Relaxed point defects in CdIn2Se4 (Fd-3m)

Each is one defect in a periodic cell, named by the atoms that it adds and removes. Nearby atoms may have rearranged, and its site needn't be the most stable one. Unless it was free, the lattice is the bulk crystal's, which may come from another functional.

In in place of one Se atom (Cd8In17Se31, charge +1), relaxed in r2SCAN+rVV10:
56
Lattice="0 0 11.3841 0 -11.3841 0 11.3841 0 0" pbc="T T T"
Se 0.125 -3.012 0.043
Se 8.322 -11.267 0.061
In 2.909 -3.012 0.051
In 5.58 -0.002 0.061
Se 5.613 -8.57 0.22
Cd 1.381 -10.08 1.249
Cd 7.206 -4.264 1.419
In 2.946 -7.883 1.676
Se 8.682 -8.665 2.675
Se 0.03 -5.566 2.681
Se 5.766 -11.135 2.771
Se 2.766 -3.022 2.797
In 11.372 -2.857 2.761
In 8.538 -0.02 2.784
Se 8.646 -2.7 2.938
Se 11.314 -0.126 2.882
In 6.135 -8.395 2.951
Se 5.743 -5.755 3.011
In 2.8 -5.663 3.289
Cd 4.284 -1.392 4.239
Cd 9.991 -7.034 4.304
Se 11.304 -2.723 5.529
Se 8.681 -0.043 5.524
In 0.056 -11.379 5.612
Se 5.528 -8.402 5.56
Se 0.202 -8.622 5.734
In 5.787 -5.605 5.699
In 8.569 -2.764 5.697
Se 2.781 -11.227 5.767
Se 8.493 -5.523 5.791
Se 5.827 -2.87 5.797
Se 3.02 -5.796 5.922
In 2.881 -8.492 6.075
Cd 7.048 -10.044 7.035
Cd 1.316 -4.195 7.166
Se 0.077 -11.329 8.363
Se 5.901 -5.529 8.398
Se 8.473 -2.896 8.428
In 11.273 -8.609 8.484
Se 8.539 -8.439 8.519
In 8.6 -5.65 8.502
In 2.799 -0.159 8.531
Se 11.267 -5.856 8.608
In 5.749 -2.776 8.55
Se 2.689 -8.772 8.657
Se 2.99 -2.844 8.659
Se 5.543 -0.064 8.672
Cd 4.342 -7.053 9.741
Cd 9.963 -1.389 10.009
In 8.438 -8.55 11.245
Se 11.135 -8.522 11.191
Se 8.592 -5.824 11.229
In 11.306 -5.759 11.343
Se 2.675 -5.747 11.276
Se 5.623 -2.767 11.305
Se 2.898 -0.312 11.27

In in place of one Se atom (Cd8In17Se31, charge +3), relaxed in r2SCAN+rVV10:
56
Lattice="0 0 11.3841 0 -11.3841 0 11.3841 0 0" pbc="T T T"
In 5.794 -11.374 0.008
In 8.603 -8.488 0.003
Se 11.369 -8.475 0.005
Se 8.556 -11.253 0.131
Se 0.127 -2.82 0.112
Cd 0.303 -11.172 0.207
Se 5.85 -8.631 0.176
Se 2.765 -5.529 0.177
Cd 7.137 -4.272 1.431
In 1.631 -8.914 2.473
Se 5.847 -11.203 2.749
Se 0.196 -5.585 2.74
Se 8.65 -8.612 2.768
Se 2.76 -2.725 2.763
In 8.599 -11.376 2.898
Se 11.368 -11.375 2.907
In 6.042 -8.499 2.878
Se 5.558 -5.84 2.934
In 2.915 -5.324 2.879
In 0.01 -2.801 2.874
Se 8.674 -2.726 2.943
Cd 10.035 -7.004 4.375
Cd 4.351 -1.301 4.355
Se 5.557 -8.446 5.539
Se 2.949 -5.852 5.528
Se 11.312 -2.714 5.598
Se 8.703 -0.081 5.618
In 5.701 -5.685 5.697
In 8.542 -2.835 5.666
Se 0.197 -8.64 5.795
Se 8.429 -5.574 5.807
Se 5.798 -2.95 5.781
In 0.036 -0.005 5.778
Se 2.764 -11.202 5.852
In 2.914 -8.5 6.054
Cd 7.133 -9.946 7.106
Cd 1.456 -4.285 7.094
Se 5.797 -5.599 8.431
Se 8.397 -3.003 8.379
In 8.54 -5.717 8.547
In 5.671 -2.851 8.527
Se 0.129 -11.267 8.556
In 0.011 -8.505 8.581
Se 2.953 -2.74 8.638
In 2.915 -0.006 8.628
Se 2.76 -8.616 8.653
Se 8.675 -8.439 8.654
Se 11.31 -5.782 8.667
Se 5.642 -0.089 8.67
Cd 9.814 -1.518 9.857
Cd 4.352 -7.027 10.08
Se 8.705 -5.766 11.3
Se 5.641 -2.71 11.292
In 0.036 -5.597 11.374
In 2.915 -2.754 11.372
Se 2.954 -0.03 11.352

In in place of one Se atom (Cd8In17Se31, charge +5), relaxed in r2SCAN+rVV10:
56
Lattice="0 0 11.3841 0 -11.3841 0 11.3841 0 0" pbc="T T T"
In 5.847 -11.379 0.004
Se 0.068 -8.514 0.051
Se 0.141 -2.853 0.139
Cd 0.457 -11.193 0.187
Se 8.599 -11.213 0.172
Se 5.886 -8.627 0.168
Se 2.782 -5.531 0.18
Cd 7.177 -4.272 1.4
In 0.04 -8.691 2.684
Se 0.28 -5.864 2.733
Se 5.884 -11.21 2.753
Se 8.688 -8.554 2.826
Se 2.714 -2.748 2.758
Se 0.068 -11.325 2.866
In 5.977 -8.516 2.86
Se 5.637 -5.837 2.949
In 3.023 -5.327 2.862
In 0 -2.966 2.875
In 8.627 -0.019 2.893
Se 8.718 -2.753 2.961
Cd 4.338 -1.311 4.328
Cd 9.919 -6.798 4.59
Se 0.284 -8.648 5.52
Se 5.641 -8.429 5.541
Se 2.967 -5.884 5.497
Se 11.319 -2.786 5.564
Se 8.791 -0.047 5.592
In 5.653 -5.641 5.736
In 8.527 -2.752 5.711
Se 5.794 -2.908 5.793
In 0.105 -0.104 5.79
Se 2.786 -11.201 5.853
Se 8.339 -5.452 5.928
In 3.029 -8.521 6.053
Cd 7.174 -9.981 7.107
Cd 1.522 -4.305 7.076
In 0.002 -8.499 8.408
Se 8.419 -2.96 8.423
Se 0.143 -11.238 8.527
Se 5.793 -5.584 8.472
In 5.688 -2.835 8.541
Se 2.714 -8.622 8.632
Se 8.718 -8.421 8.624
Se 11.318 -5.813 8.593
In 8.521 -5.675 8.628
Se 2.962 -2.757 8.623
In 2.957 -0.031 8.611
Se 5.678 -0.08 8.671
Cd 9.838 -1.479 9.898
Cd 4.338 -7.052 10.07
Se 8.788 -5.793 11.334
In 0.101 -5.589 11.275
In 2.957 -2.774 11.349
Se 5.678 -2.712 11.298
Se 3.04 -0.079 11.304
In 8.628 -8.493 11.357

In in place of one Se atom (Cd8In17Se31, charge -1), loosely relaxed in r2SCAN+rVV10:
56
Lattice="0 0 11.3841 0 -11.3841 0 11.3841 0 0" pbc="T T T"
Se 8.337 -11.25 0.04
In 11.373 -5.806 0.037
Se 0.11 -3.029 0.04
In 5.57 -0.003 0.034
Cd 1.387 -9.993 1.222
Cd 7.194 -4.175 1.439
In 3.278 -8.223 1.93
Se 5.818 -11.368 2.731
Se 8.381 -8.642 2.727
Se 0.043 -5.576 2.732
Se 2.754 -3.054 2.733
In 8.546 -11.37 2.764
In 0.031 -2.849 2.765
Se 8.715 -2.678 2.935
Se 11.315 -0.082 2.858
In 5.732 -8.501 3.145
In 2.891 -5.743 3.121
Se 5.782 -5.613 3.061
Cd 9.919 -7.108 4.206
Cd 4.265 -1.479 4.193
Se 11.346 -2.687 5.533
Se 8.701 -0.033 5.531
In 0.073 -11.323 5.582
Se 2.804 -11.195 5.719
Se 0.184 -8.585 5.73
In 5.817 -5.543 5.694
In 8.609 -2.764 5.677
Se 3.023 -5.769 5.84
Se 8.549 -5.518 5.8
Se 5.857 -2.817 5.817
Se 5.563 -8.348 5.856
In 2.895 -8.447 6.072
Cd 7.114 -10.067 7.111
Cd 1.309 -4.25 7.131
Se 0.067 -11.325 8.347
Se 5.906 -5.48 8.399
Se 8.514 -2.88 8.413
In 11.24 -8.607 8.524
Se 8.557 -8.402 8.549
In 8.625 -5.623 8.526
In 5.762 -2.772 8.542
In 2.793 -0.147 8.501
Se 2.606 -8.765 8.649
Se 2.974 -2.83 8.574
Se 11.299 -5.85 8.658
Se 5.539 -0.09 8.656
Cd 4.302 -7.043 9.656
Cd 9.977 -1.385 10.023
Se 2.864 -0.326 11.238
Se 5.608 -8.618 11.321
In 8.321 -8.481 11.309
Se 11.042 -8.518 11.257
Se 8.614 -5.757 11.257
Se 2.738 -5.747 11.335
In 2.882 -3.037 11.331
Se 5.615 -2.763 11.262

In in place of one Se atom (Cd8In17Se31, charge -3), relaxed in r2SCAN+rVV10:
56
Lattice="0 0 11.3841 0 -11.3841 0 11.3841 0 0" pbc="T T T"
Se 5.76 -8.594 0.01
In 0.031 -5.785 0.041
In 5.573 -11.307 0.07
Se 8.354 -11.292 0.089
Se 0.072 -2.995 0.082
Cd 1.375 -10.002 1.379
Cd 7.175 -4.201 1.362
Se 8.381 -8.683 2.704
Se 11.377 -5.61 2.748
Se 2.699 -3.035 2.677
Se 5.763 -11.375 2.786
In 11.337 -2.919 2.836
In 8.46 -0.053 2.836
In 2.944 -8.505 2.872
In 2.978 -5.742 2.879
Se 11.202 -0.173 2.876
In 5.702 -8.389 3.001
Se 8.639 -2.743 2.963
Se 5.805 -5.575 3.065
Cd 9.829 -7.13 4.246
Cd 4.246 -1.586 4.219
In 0.032 -11.339 5.594
In 2.964 -8.489 5.636
Se 11.285 -2.733 5.593
Se 8.663 -0.099 5.591
Se 3.048 -5.635 5.738
In 8.58 -2.819 5.731
Se 11.368 -8.632 5.775
Se 5.795 -8.315 5.811
In 5.733 -5.594 5.785
Se 8.485 -5.534 5.849
Se 2.726 -0.091 5.773
Se 5.853 -2.861 5.876
Cd 1.412 -4.239 7.147
Cd 7.177 -10.015 7.174
Se 2.696 -8.698 8.344
Se 0.073 -11.3 8.384
In 11.333 -8.548 8.467
Se 5.852 -5.504 8.519
Se 8.478 -2.9 8.482
In 2.821 -0.049 8.47
Se 8.635 -8.42 8.644
Se 11.283 -5.79 8.649
In 8.578 -5.654 8.564
In 5.733 -2.778 8.601
Se 2.965 -2.74 8.635
Se 5.58 -0.068 8.682
Cd 4.249 -7.162 9.794
Cd 9.985 -1.362 10.017
Se 11.2 -8.503 11.211
Se 2.864 -0.164 11.211
In 8.458 -8.544 11.335
Se 8.661 -5.79 11.283
Se 2.726 -5.603 11.283
In 2.817 -2.903 11.325
Se 5.577 -2.696 11.309

In in place of one Se atom (Cd8In17Se31, charge +2, atomic moments summing to 0.6 μB), relaxed in r2SCAN+rVV10:
56
Lattice="0 0 11.3841 0 -11.3841 0 11.3841 0 0" pbc="T T T"
In 5.775 -11.376 0.002
In 8.609 -8.491 0.004
Se 11.377 -8.458 0.002
Se 8.531 -11.254 0.127
Se 0.12 -2.859 0.113
Cd 0.284 -11.184 0.196
Se 5.86 -8.613 0.177
Se 2.795 -5.513 0.191
Cd 7.117 -4.294 1.413
In 1.632 -8.909 2.477
Se 5.858 -11.2 2.765
Se 8.668 -8.598 2.782
Se 0.212 -5.592 2.751
Se 2.762 -2.714 2.782
In 8.605 -11.376 2.89
Se 11.375 -11.378 2.921
In 6.06 -8.5 2.876
Se 5.558 -5.842 2.94
In 2.919 -5.314 2.885
In 0.003 -2.814 2.876
Se 8.661 -2.738 2.934
Cd 10.066 -6.977 4.404
Cd 4.375 -1.277 4.375
Se 5.559 -8.44 5.537
Se 2.961 -5.852 5.528
Se 11.295 -2.75 5.594
Se 8.674 -0.09 5.601
In 5.706 -5.682 5.699
In 8.535 -2.83 5.667
Se 0.213 -8.629 5.787
Se 8.431 -5.567 5.814
Se 5.799 -2.948 5.784
In 0.04 -0.019 5.756
Se 2.794 -11.19 5.867
In 2.921 -8.497 6.065
Cd 7.117 -9.964 7.086
Cd 1.447 -4.3 7.077
Se 5.799 -5.597 8.432
Se 8.396 -2.991 8.39
Se 0.12 -11.267 8.52
In 5.665 -2.849 8.532
In 0.006 -8.504 8.567
Se 8.663 -8.447 8.642
Se 11.296 -5.786 8.63
In 8.536 -5.716 8.55
Se 2.94 -2.745 8.636
Se 5.624 -0.09 8.647
In 2.904 -0.002 8.637
Se 2.764 -8.599 8.666
Cd 9.832 -1.507 9.871
Cd 4.374 -7.004 10.103
Se 8.676 -5.781 11.29
Se 5.624 -2.731 11.29
In 0.042 -5.623 11.36
In 2.905 -2.744 11.381
Se 2.967 -0.017 11.363

In in place of one Se atom (Cd8In17Se31, charge +4, atomic moments summing to 0.6 μB), loosely relaxed in r2SCAN+rVV10:
56
Lattice="0 0 11.3841 0 -11.3841 0 11.3841 0 0" pbc="T T T"
In 5.842 -11.374 0.008
Se 8.587 -11.234 0.148
Se 0.146 -2.848 0.117
Cd 0.44 -11.174 0.206
Se 5.89 -8.624 0.184
Se 2.783 -5.532 0.183
Cd 7.157 -4.282 1.406
In 0.291 -8.703 2.672
Se 0.244 -5.711 2.732
Se 5.889 -11.194 2.756
Se 8.759 -8.591 2.789
Se 2.741 -2.735 2.759
In 6.068 -8.5 2.877
In 2.99 -5.315 2.869
In 11.372 -2.921 2.867
Se 0.02 -0.043 2.879
In 8.624 -0.036 2.884
Se 5.616 -5.84 2.951
Se 8.678 -2.761 2.959
Cd 4.353 -1.303 4.324
Cd 9.967 -6.843 4.541
Se 5.619 -8.428 5.539
Se 2.957 -5.874 5.508
Se 11.313 -2.77 5.579
Se 8.764 -0.057 5.597
Se 0.247 -8.649 5.667
In 5.66 -5.647 5.731
In 8.529 -2.773 5.699
Se 2.785 -11.199 5.849
Se 5.793 -2.915 5.794
In 0.089 -0.088 5.791
Se 8.364 -5.488 5.891
In 2.995 -8.513 6.064
Cd 7.156 -9.974 7.099
Cd 1.496 -4.289 7.09
Se 8.411 -2.969 8.412
Se 0.149 -11.263 8.532
In 11.375 -8.512 8.453
Se 5.793 -5.587 8.465
In 5.686 -2.84 8.542
Se 2.743 -8.623 8.644
Se 8.68 -8.422 8.617
Se 11.314 -5.801 8.609
In 8.529 -5.683 8.605
Se 2.969 -2.754 8.627
In 2.952 -0.022 8.614
Se 5.672 -0.084 8.672
Cd 9.854 -1.498 9.879
Cd 4.353 -7.055 10.077
Se 0.021 -8.502 11.334
In 8.625 -8.499 11.342
Se 8.764 -5.786 11.322
In 0.088 -5.59 11.292
Se 5.671 -2.71 11.297
Se 3.03 -0.065 11.315
In 2.95 -2.766 11.359

In in place of one Se atom (Cd8In17Se31, charge -2, atomic moments summing to 0.6 μB), relaxed in r2SCAN+rVV10:
56
Lattice="0 0 11.3841 0 -11.3841 0 11.3841 0 0" pbc="T T T"
Se 5.777 -8.61 -0.001
In 0.028 -5.79 0.043
Se 2.753 -5.644 0.043
In 5.576 -11.322 0.054
Se 8.357 -11.301 0.079
Se 0.081 -3.012 0.077
Cd 1.358 -10.024 1.357
Cd 7.139 -4.223 1.37
Se 8.393 -8.682 2.702
Se 2.7 -3.004 2.701
In 2.973 -8.546 2.835
Se 0.053 -5.625 2.761
In 11.337 -2.913 2.823
In 8.465 -0.07 2.823
Se 5.779 -0.002 2.768
Se 11.194 -0.172 2.873
In 5.726 -8.422 2.968
In 2.941 -5.693 2.967
Se 8.637 -2.778 2.967
Se 5.725 -5.601 3.057
Cd 9.852 -7.132 4.247
Cd 4.252 -1.548 4.242
In 0.028 -11.337 5.588
Se 11.295 -2.718 5.575
Se 8.658 -0.087 5.581
Se 2.753 -11.333 5.735
In 2.931 -8.404 5.688
In 8.582 -2.81 5.727
Se 0.049 -8.619 5.759
Se 5.718 -8.322 5.786
Se 3.031 -5.621 5.754
In 5.751 -5.597 5.784
Se 8.5 -5.535 5.847
Se 5.849 -2.868 5.867
Cd 7.143 -10.009 7.154
Cd 1.368 -4.225 7.157
Se 0.082 -11.304 8.367
Se 2.696 -8.676 8.376
In 11.334 -8.56 8.472
Se 5.849 -5.512 8.512
Se 8.484 -2.91 8.47
In 2.824 -0.046 8.466
Se 8.635 -8.413 8.606
In 8.581 -5.654 8.573
Se 2.961 -2.754 8.624
In 5.735 -2.786 8.591
Se 11.295 -5.806 8.663
Se 5.572 -0.079 8.67
Cd 4.254 -7.139 9.832
Cd 9.992 -1.37 10.008
Se 11.193 -8.506 11.212
Se 2.863 -0.179 11.199
In 8.464 -8.555 11.315
Se 8.657 -5.799 11.296
In 2.823 -2.912 11.332
Se 5.571 -2.707 11.298

In in place of one Cd atom (Cd7In17Se32, charge +1), loosely relaxed in r2SCAN+rVV10:
56
Lattice="0 0 11.3841 0 -11.3841 0 11.3841 0 0" pbc="T T T"
In 5.723 -11.382 0.002
In 8.507 -8.54 0
In 0.011 -5.666 0
In 2.843 -2.869 0.001
Se 8.448 -11.277 0.103
Se 5.78 -8.642 0.104
Se 2.744 -5.597 0.103
Se 0.105 -2.936 0.104
In 1.43 -9.964 1.417
Cd 7.125 -4.277 1.414
Se 5.782 -11.278 2.74
Se 8.448 -8.641 2.738
Se 0.109 -5.603 2.739
Se 2.739 -2.932 2.74
In 8.513 -11.378 2.839
In 5.719 -8.54 2.843
In 2.849 -5.657 2.84
In 11.381 -2.878 2.842
Se 2.921 -8.459 2.922
Se 5.582 -5.804 2.944
Se 8.648 -2.73 2.943
Se 11.308 -0.072 2.921
Cd 9.947 -7.099 4.28
Cd 4.276 -1.426 4.281
Se 5.578 -8.439 5.578
Se 2.945 -5.805 5.574
Se 11.288 -2.733 5.577
Se 8.657 -0.097 5.573
In 2.843 -8.539 5.72
In 5.693 -5.692 5.692
In 8.539 -2.844 5.691
In 0.008 0 5.72
Se 2.744 -11.276 5.781
Se 0.105 -8.644 5.779
Se 8.436 -5.586 5.796
Se 5.796 -2.948 5.795
Cd 7.122 -9.967 7.103
Cd 1.43 -4.274 7.108
Se 0.107 -11.279 8.447
Se 2.739 -8.641 8.446
Se 5.797 -5.588 8.434
Se 8.436 -2.948 8.435
In 2.846 -11.38 8.505
In 11.383 -8.54 8.505
In 8.541 -5.691 8.538
In 5.692 -2.844 8.539
Se 8.648 -8.439 8.649
Se 11.289 -5.805 8.65
Se 2.943 -2.732 8.647
Se 5.583 -0.095 8.649
Cd 4.272 -7.1 9.955
Cd 9.948 -1.426 9.958
Se 11.308 -8.46 11.31
Se 8.658 -5.807 11.285
Se 5.581 -2.733 11.288
Se 2.93 -0.08 11.301

One Cd vacancy (Cd15In32Se64, charge -2), relaxed in r2SCAN+rVV10:
111
Lattice="11.3841 -11.3841 0 11.3841 0 11.3841 0 -11.3841 11.3841" pbc="T T T"
Se 8.439 -8.643 2.741
Se 2.753 -2.959 2.744
In 11.392 -14.109 2.841
In 8.674 -11.387 2.838
Se 11.367 -11.413 2.875
Se 5.589 -5.807 2.946
Cd 9.978 -7.13 4.251
Cd 4.266 -1.418 4.251
Se 11.287 -14.139 5.592
Se 8.643 -11.489 5.59
In 11.395 -11.387 5.564
Se 5.59 -8.445 5.582
Se 2.952 -5.805 5.583
In 5.695 -5.701 5.687
Se 14.139 -11.293 5.796
Se 11.489 -8.641 5.793
Se 8.443 -5.598 5.79
Se 5.798 -2.952 5.79
Cd 12.81 -15.66 7.115
Cd 7.118 -9.972 7.115
Se 8.445 -14.33 8.436
Se 11.484 -11.297 8.385
Se 2.749 -8.642 8.431
Se 14.141 -8.639 8.386
Se 5.8 -5.597 8.434
Se 8.443 -2.952 8.435
In 14.22 -11.377 8.53
In 11.404 -8.561 8.527
In 8.546 -5.701 8.539
In 5.695 -2.85 8.539
Se 11.283 -17.175 8.63
Se 14.337 -14.131 8.643
Se 5.599 -11.492 8.632
Se 16.973 -11.493 8.645
Se 8.65 -8.444 8.642
Se 11.287 -5.807 8.643
In 11.387 -19.926 8.657
In 2.848 -11.387 8.661
Cd 9.985 -12.791 9.972
Cd 4.266 -7.128 9.962
Cd 15.641 -7.138 9.968
Cd 9.978 -1.417 9.963
Se 8.637 -17.174 11.276
Se 5.602 -14.141 11.277
Se 16.974 -14.13 11.281
Se 14.339 -11.493 11.28
Se 11.287 -8.444 11.278
Se 8.65 -5.805 11.281
In 8.66 -19.927 11.379
Se 11.348 -19.889 11.35
In 11.39 -17.2 11.381
In 14.22 -14.244 11.397
In 2.85 -14.117 11.383
Se 2.886 -11.428 11.353
In 5.575 -11.387 11.384
In 17.09 -11.375 11.398
In 8.535 -8.56 11.396
In 11.405 -5.692 11.397
Se 14.135 -16.979 11.48
Se 11.482 -14.382 11.474
Se 8.394 -11.298 11.476
Se 19.824 -11.29 11.479
Se 5.8 -8.641 11.481
Se 17.228 -8.636 11.474
Se 14.143 -5.552 11.475
Se 11.488 -2.956 11.48
Cd 7.116 -15.661 12.807
Cd 18.502 -15.661 12.81
Cd 12.809 -9.97 12.807
Se 11.49 -16.978 14.126
Se 14.139 -14.388 14.133
Se 5.804 -11.29 14.128
Se 17.235 -11.296 14.133
Se 8.39 -8.64 14.133
Se 11.485 -5.547 14.133
In 16.954 -19.93 14.227
In 14.232 -17.211 14.224
In 11.404 -14.244 14.212
In 8.538 -11.377 14.212
In 17.09 -8.561 14.212
In 14.221 -5.694 14.212
Se 14.26 -19.904 14.263
Se 16.982 -17.179 14.33
Se 8.651 -14.131 14.329
Se 20.026 -14.138 14.327
Se 11.287 -11.494 14.33
Se 14.339 -8.445 14.328
Cd 15.637 -12.791 15.621
Cd 9.984 -7.139 15.623
In 14.235 -19.931 16.952
Se 16.985 -19.825 16.978
Se 14.337 -17.178 16.976
Se 11.288 -14.13 16.966
Se 8.651 -11.491 16.967
In 17.081 -17.079 17.072
In 8.547 -14.234 17.071
In 19.926 -14.233 17.071
In 11.405 -11.375 17.08
In 14.22 -8.56 17.079
Se 19.83 -16.983 17.168
Se 17.177 -14.329 17.167
Se 14.141 -11.297 17.223
Se 11.482 -8.636 17.222
Cd 18.5 -21.354 18.5
Cd 12.811 -15.662 18.501
Se 17.178 -16.982 19.819
Se 11.49 -11.288 19.814
In 19.925 -17.079 19.916
In 17.081 -14.234 19.916
Se 20.02 -19.823 20.011
Se 14.338 -14.14 20.014
